Relaxed structures: Fm-3m Li2Te(111) on P63mc CdS(10-10)

3 cells of Li2Te(111) on 2 of CdS(10-10), with [11-2] along [1-21-3]; the film is strained by +4.5% and −1.7% in the plane and −0.5% along its normal. The learned potential PET-MAD placed the film on the substrate, for up to three pairs of terminations. DFT then relaxed up to 6 Å on each side of the interface, with the rest of the substrate held and the rest of the film rigid, and the same atoms of each slab alone.

The interface (24 Cd, 30 Li, 24 S and 15 Te atoms), relaxed in r2SCAN+rVV10:
93
Lattice="4.1492 6.7608 0 -4.1492 6.7608 0 0 0 51.2" pbc="T T F"
S -2.075 4.019 6.744
S 2.075 4.019 6.744
Cd -2.071 6.305 7.496
Cd 2.078 6.305 7.496
Cd 0 3.365 7.985
Cd 0 10.125 7.985
S 0.002 0.775 8.133
S 0.002 7.536 8.133
S 0 4.176 10.45
S 0 10.937 10.45
Cd 0 6.713 10.552
Cd 0 13.474 10.552
Cd -2.075 3.383 11.677
Cd 2.075 3.383 11.677
S -2.075 7.603 11.677
S 2.075 7.603 11.677
S -2.075 4.223 14.072
S 2.075 4.223 14.072
Cd -2.075 6.763 14.072
Cd 2.075 6.763 14.072
S 0 0.842 15.27
Cd 0 3.383 15.27
S 0 7.603 15.27
Cd 0 10.144 15.27
Cd 0 0.003 17.665
S 0 4.223 17.665
Cd 0 6.764 17.665
S 0 10.984 17.665
Cd -2.075 3.383 18.863
Cd 2.075 3.383 18.863
S -2.075 7.603 18.863
S 2.075 7.603 18.863
S -2.075 4.223 21.259
S 2.075 4.223 21.259
Cd -2.075 6.763 21.259
Cd 2.075 6.763 21.259
S -0.015 0.873 22.383
S -0.007 7.635 22.368
Cd 0.009 3.406 22.492
Cd 0.003 10.175 22.485
Cd 0.106 6.715 24.713
Cd 3.838 6.828 24.767
S 0.346 4.174 24.941
S -0.092 11.022 24.892
S -2.17 7.072 25.761
S 1.923 7.999 25.822
Cd -1.952 3.788 25.881
Cd -1.816 9.51 25.913
Li -2.808 6.7 28.019
Li 1.403 8.575 28.061
Li 1.287 4.586 28.166
Te -1.442 4.34 28.814
Te -1.404 9.03 28.898
Te 2.807 6.576 29.172
Li -0.012 2.118 29.879
Li 0.006 6.667 29.886
Li 0.05 11.149 29.93
Li -1.421 4.375 31.756
Li -1.422 8.951 31.774
Li 2.761 6.629 31.858
Te 0.015 2.163 32.692
Te -0.031 6.652 32.666
Te 0.032 11.137 32.726
Li 1.419 4.397 33.627
Li -2.731 6.65 33.627
Li 1.419 8.904 33.627
Li 0.016 2.143 35.499
Li 0.016 6.65 35.499
Li 0.016 11.158 35.499
Te 1.409 4.396 36.426
Te -2.74 6.65 36.426
Te 1.409 8.904 36.426
Li -1.347 4.397 37.353
Li 2.802 6.65 37.353
Li -1.347 8.904 37.353
Li 1.399 4.397 39.225
Li -2.75 6.65 39.225
Li 1.399 8.904 39.225
Te -1.357 4.397 40.152
Te 2.792 6.65 40.152
Te -1.357 8.904 40.152
Li 0.048 2.141 41.077
Li 0.048 6.649 41.077
Li 0.048 11.156 41.077
Li -1.343 4.4 42.928
Li 2.806 6.653 42.928
Li -1.343 8.907 42.928
Te 0.044 2.142 43.881
Te 0.044 6.649 43.881
Te 0.044 11.156 43.881
Li 1.455 4.397 44.513
Li -2.694 6.651 44.513
Li 1.455 8.904 44.513

The strained slab of Fm-3m Li2Te(111) alone (30 Li and 15 Te atoms), relaxed in r2SCAN+rVV10:
45
Lattice="4.1492 6.7608 0 -4.1492 6.7608 0 0 0 30.24" pbc="T T F"
Li 1.352 4.393 7.051
Li -2.796 6.647 7.065
Li 1.353 8.901 7.055
Te -1.384 4.393 7.681
Te 2.763 6.646 7.685
Te -1.385 8.899 7.681
Li 0.003 2.14 8.634
Li 0.012 6.642 8.636
Li -0.003 11.148 8.633
Li -1.405 4.396 10.478
Li 2.752 6.652 10.484
Li -1.401 8.9 10.48
Te 0.008 2.139 11.412
Te 0.008 6.645 11.414
Te 0.009 11.153 11.412
Li 1.418 4.392 12.304
Li -2.731 6.646 12.304
Li 1.418 8.899 12.304
Li 0.015 2.139 14.176
Li 0.015 6.646 14.176
Li 0.015 11.153 14.176
Te 1.409 4.392 15.103
Te -2.74 6.646 15.103
Te 1.409 8.899 15.103
Li -1.348 4.392 16.03
Li 2.801 6.646 16.03
Li -1.348 8.899 16.03
Li 1.399 4.392 17.902
Li -2.751 6.646 17.902
Li 1.398 8.9 17.902
Te -1.357 4.392 18.829
Te 2.792 6.646 18.829
Te -1.357 8.899 18.829
Li 0.048 2.137 19.754
Li 0.048 6.644 19.754
Li 0.048 11.151 19.754
Li -1.343 4.395 21.605
Li 2.806 6.649 21.605
Li -1.343 8.902 21.605
Te 0.044 2.137 22.558
Te 0.044 6.644 22.558
Te 0.044 11.152 22.558
Li 1.455 4.393 23.189
Li -2.694 6.646 23.189
Li 1.455 8.9 23.189
